Relaxed crystal structures

In4SnS8 (R3m), relaxed in HSE06:
{"group": "R3m", "cell": {"a": 7.588, "c": 18.561}, "sites": [["In", "3a", 0, 0, 0], ["In", "9b", 0.154, 0.846, 0.4658], ["Sn", "3a", 0, 0, 0.6203], ["S", "3a", 0, 0, 0.3838], ["S", "3a", 0, 0, 0.8667], ["S", "9b", 0.154, 0.846, 0.7145], ["S", "9b", 0.1726, 0.8274, 0.2158]]}

CdInAlTe4 (I-4), relaxed in HSE06:
{"group": "I-4", "cell": {"a": 6.393, "c": 12}, "sites": [["Cd", "2a", 0, 0, 0], ["In", "2b", 0, 0, 0.5], ["Al", "2c", 0, 0.5, 0.25], ["Te", "8g", 0.2557, 0.2498, 0.1417]]}

BeInAlTe4 (I-4), relaxed in HSE06:
{"group": "I-4", "cell": {"a": 5.902, "c": 12.262}, "sites": [["Be", "2a", 0, 0, 0], ["Al", "2b", 0, 0, 0.5], ["In", "2c", 0, 0.5, 0.25], ["Te", "8g", 0.2629, 0.2127, 0.1201]]}

InAl3Te6 (P1), relaxed in HSE06:
{"group": "P1", "cell": {"a": 7.457, "b": 7.481, "c": 8.138, "alpha": 116.47, "beta": 115.94, "gamma": 59.67}, "sites": [["In", "1a", 0.25, 0.4167, 0], ["Al", "1a", 0.5586, 0.7863, 0.0089], ["Al", "1a", 0.389, 0.2961, 0.5081], ["Al", "1a", 0.7497, 0.6104, 0.5174], ["Te", "1a", 0.0302, 0.2494, 0.3834], ["Te", "1a", 0.3614, 0.5988, 0.4032], ["Te", "1a", 0.6987, 0.9135, 0.3905], ["Te", "1a", 0.1895, 0.041, 0.865], ["Te", "1a", 0.5736, 0.3862, 0.8849], ["Te", "1a", 0.8583, 0.7656, 0.8972]]}

BeInAlTe4 (I-4), relaxed in HSE06:
{"group": "I-4", "cell": {"a": 6.031, "c": 11.801}, "sites": [["Be", "2a", 0, 0, 0], ["In", "2b", 0, 0, 0.5], ["Al", "2c", 0, 0.5, 0.25], ["Te", "8g", 0.235, 0.2153, 0.1311]]}

CdInAlTe4 (I-4), relaxed in HSE06:
{"group": "I-4", "cell": {"a": 6.247, "c": 12.36}, "sites": [["Cd", "2a", 0, 0, 0], ["Al", "2b", 0, 0, 0.5], ["In", "2c", 0, 0.5, 0.25], ["Te", "8g", 0.2859, 0.2449, 0.1306]]}

TlInTe2 (I4/mcm), relaxed in HSE06:
{"group": "I4/mcm", "cell": {"a": 8.648, "c": 7.277}, "sites": [["Tl", "4a", 0, 0, 0.25], ["In", "4b", 0, 0.5, 0.25], ["Te", "8h", 0.1765, 0.6765, 0]]}

InSiTe3 (R-3), relaxed in HSE06:
{"group": "R-3", "cell": {"a": 7.083, "c": 23.562}, "sites": [["In", "6c", 0, 0, 0.3331], ["Si", "6c", 0, 0, 0.049], ["Te", "18f", 0.3381, -0.0006, 0.0799]]}

CdInAlTe4 (P3m1), relaxed in HSE06:
{"group": "P3m1", "cell": {"a": 4.363, "c": 14.803}, "sites": [["Cd", "1a", 0, 0, 0], ["In", "1b", "1/3", "2/3", 0.2875], ["Al", "1c", "2/3", "1/3", 0.7231], ["Te", "1b", "1/3", "2/3", 0.1045], ["Te", "1c", "2/3", "1/3", 0.3773], ["Te", "1c", "2/3", "1/3", 0.8939], ["Te", "1b", "1/3", "2/3", 0.648]]}
